Relaxed structures: P63/mmc Co(0001) on I4/mmm HfH2(101)

11 cells of Co(0001) on 6 of HfH2(101), with [14-50] along [11-1]; the film is strained by +2.5% and −3.8% in the plane and +0.7% along its normal. The learned potential PET-MAD placed the film on the substrate, for up to three pairs of terminations. DFT then relaxed up to 6 Å on each side of the interface, with the rest of the substrate held and the rest of the film rigid, and the same atoms of each slab alone.

The interface (Co66H48Hf24), relaxed in r2SCAN+rVV10:
138
Lattice="-6.5097 0 0 1.0245 -8.7769 0 0 0 34.56" pbc="T T F"
H -4.496 -7.361 6.57
H -1.241 -7.361 6.57
H -5.922 -4.435 6.57
H -2.667 -4.435 6.57
H -4.094 -1.51 6.57
H -0.839 -1.51 6.57
Hf -2.841 -6.366 7.381
Hf 0.414 -6.366 7.381
Hf -4.267 -3.441 7.381
Hf -1.012 -3.441 7.381
Hf -5.694 -0.515 7.381
Hf -2.439 -0.515 7.381
H -3.06 -8.266 8.067
H 0.194 -8.266 8.067
H -4.487 -5.34 8.067
H -1.232 -5.34 8.067
H -5.913 -2.415 8.067
H -2.658 -2.415 8.067
H -3.072 -6.221 9.398
H 0.183 -6.221 9.398
H -4.498 -3.295 9.398
H -1.244 -3.295 9.398
H -5.925 -0.369 9.398
H -2.67 -0.369 9.398
Hf -3.275 -8.129 10.134
Hf -0.02 -8.129 10.134
Hf -4.701 -5.203 10.134
Hf -1.446 -5.203 10.134
Hf -6.128 -2.277 10.134
Hf -2.873 -2.277 10.134
H -4.897 -7.113 10.803
H -1.643 -7.113 10.803
H -3.069 -4.187 10.803
H 0.186 -4.187 10.803
H -4.495 -1.261 10.803
H -1.241 -1.261 10.803
H -3.437 -8.018 12.152
H -0.184 -8.029 12.153
H -4.865 -5.094 12.157
H -1.608 -5.094 12.164
H -3.035 -2.174 12.154
H 0.215 -2.186 12.159
Hf -5.086 -6.995 12.828
Hf -1.8 -7.001 12.839
Hf -3.25 -4.07 12.831
Hf -4.671 -1.16 12.815
Hf -1.417 -1.159 12.825
Hf 0.018 -4.091 12.864
H -3.413 -6 13.495
H -4.834 -3.075 13.541
H -1.59 -3.081 13.528
H -6.271 -0.154 13.491
H -3.015 -0.16 13.503
H -0.162 -6.008 13.557
H -4.729 -1.134 14.84
H -1.471 -1.119 14.845
H -1.841 -6.974 14.862
H -5.166 -6.95 14.859
H -0.018 -4.076 14.886
H -3.297 -4.043 14.862
Hf -3.48 -6.011 15.547
Hf -6.323 -0.103 15.549
Hf -1.612 -3.052 15.613
Hf -3.092 -0.124 15.578
Hf -0.238 -5.969 15.74
Hf -4.91 -3.04 15.66
H -3.216 -2.041 16.098
H -0.415 -7.976 16.18
H -5.031 -4.995 16.169
H -1.898 -4.945 16.161
H 0.031 -1.975 16.188
H -3.678 -7.881 16.324
Co -0.624 -8.56 17.854
Co -4.847 -7.69 17.921
Co -2.525 -7.025 17.891
Co -4.646 -5.335 17.86
Co -2.307 -4.598 17.865
Co -0.065 -3.823 17.947
Co -6.245 -1.473 17.877
Co -2.053 -2.129 18.026
Co -4.055 -0.634 17.987
Co -4.224 -3.018 18.129
Co -0.33 -6.201 18.244
Co -3.254 -5.758 19.841
Co -3.544 -8.145 19.943
Co -5.228 -4.168 19.943
Co -0.657 -2.558 19.925
Co -0.335 -0.164 19.854
Co -1.299 -7.385 19.985
Co -5.477 -6.571 20.04
Co -1.012 -4.918 19.998
Co -2.908 -3.382 20.019
Co -4.926 -1.75 19.991
Co -2.641 -0.95 19.974
Co -0.604 -8.553 21.992
Co -4.848 -7.772 21.996
Co -2.589 -6.946 21.976
Co -0.306 -6.158 21.997
Co -4.538 -5.353 21.991
Co -2.277 -4.572 22.018
Co 0.004 -3.763 21.986
Co -4.238 -2.959 21.995
Co -1.963 -2.163 21.983
Co -6.212 -1.369 21.991
Co -3.918 -0.567 21.994
Co -3.517 -8.106 23.973
Co -1.243 -7.308 23.973
Co -5.479 -6.511 23.973
Co -3.205 -5.713 23.973
Co -0.931 -4.915 23.973
Co -5.167 -4.117 23.973
Co -2.893 -3.319 23.973
Co -0.619 -2.521 23.973
Co -4.854 -1.723 23.973
Co -2.58 -0.925 23.973
Co -0.306 -0.127 23.973
Co -0.694 -8.638 25.988
Co -4.929 -7.84 25.988
Co -2.655 -7.042 25.988
Co -0.381 -6.245 25.988
Co -4.617 -5.447 25.988
Co -2.343 -4.649 25.988
Co -0.069 -3.851 25.988
Co -4.304 -3.053 25.988
Co -2.03 -2.255 25.988
Co -6.266 -1.457 25.988
Co -3.992 -0.659 25.988
Co -3.517 -8.106 28.004
Co -1.243 -7.308 28.004
Co -5.479 -6.511 28.004
Co -3.205 -5.713 28.004
Co -0.931 -4.915 28.004
Co -5.167 -4.117 28.004
Co -2.893 -3.319 28.004
Co -0.619 -2.521 28.004
Co -4.854 -1.723 28.004
Co -2.58 -0.925 28.004
Co -0.306 -0.127 28.004

The strained slab of P63/mmc Co(0001) alone (Co66), relaxed in r2SCAN+rVV10:
66
Lattice="-6.5097 0 0 1.0245 -8.7769 0 0 0 24" pbc="T T F"
Co -0.652 -8.612 7.043
Co -4.888 -7.814 7.043
Co -2.614 -7.016 7.043
Co -0.34 -6.218 7.043
Co -4.575 -5.421 7.043
Co -2.301 -4.623 7.043
Co -0.027 -3.825 7.043
Co -4.263 -3.027 7.043
Co -1.989 -2.229 7.043
Co -6.224 -1.431 7.043
Co -3.95 -0.633 7.043
Co -3.523 -8.138 8.98
Co -1.249 -7.34 8.98
Co -5.485 -6.542 8.98
Co -3.211 -5.744 8.98
Co -0.937 -4.946 8.98
Co -5.173 -4.148 8.98
Co -2.898 -3.35 8.98
Co -0.624 -2.552 8.98
Co -4.86 -1.754 8.98
Co -2.586 -0.957 8.98
Co -0.312 -0.159 8.98
Co -0.604 -8.559 11.033
Co -4.84 -7.761 11.033
Co -2.566 -6.963 11.033
Co -0.292 -6.165 11.033
Co -4.527 -5.367 11.033
Co -2.253 -4.569 11.033
Co 0.021 -3.772 11.033
Co -4.215 -2.974 11.033
Co -1.941 -2.176 11.033
Co -6.177 -1.378 11.033
Co -3.902 -0.58 11.033
Co -3.49 -8.1 13.008
Co -1.216 -7.302 13.008
Co -5.451 -6.504 13.008
Co -3.177 -5.706 13.008
Co -0.903 -4.908 13.008
Co -5.139 -4.11 13.008
Co -2.865 -3.312 13.008
Co -0.591 -2.514 13.008
Co -4.827 -1.716 13.008
Co -2.552 -0.919 13.008
Co -0.278 -0.121 13.008
Co -0.666 -8.632 15.023
Co -4.902 -7.834 15.023
Co -2.628 -7.036 15.023
Co -0.353 -6.238 15.023
Co -4.589 -5.44 15.023
Co -2.315 -4.642 15.023
Co -0.041 -3.844 15.023
Co -4.277 -3.046 15.023
Co -2.003 -2.248 15.023
Co -6.238 -1.45 15.023
Co -3.964 -0.653 15.023
Co -3.49 -8.1 17.039
Co -1.216 -7.302 17.039
Co -5.451 -6.504 17.039
Co -3.177 -5.706 17.039
Co -0.903 -4.908 17.039
Co -5.139 -4.11 17.039
Co -2.865 -3.312 17.039
Co -0.591 -2.514 17.039
Co -4.827 -1.716 17.039
Co -2.552 -0.919 17.039
Co -0.278 -0.121 17.039
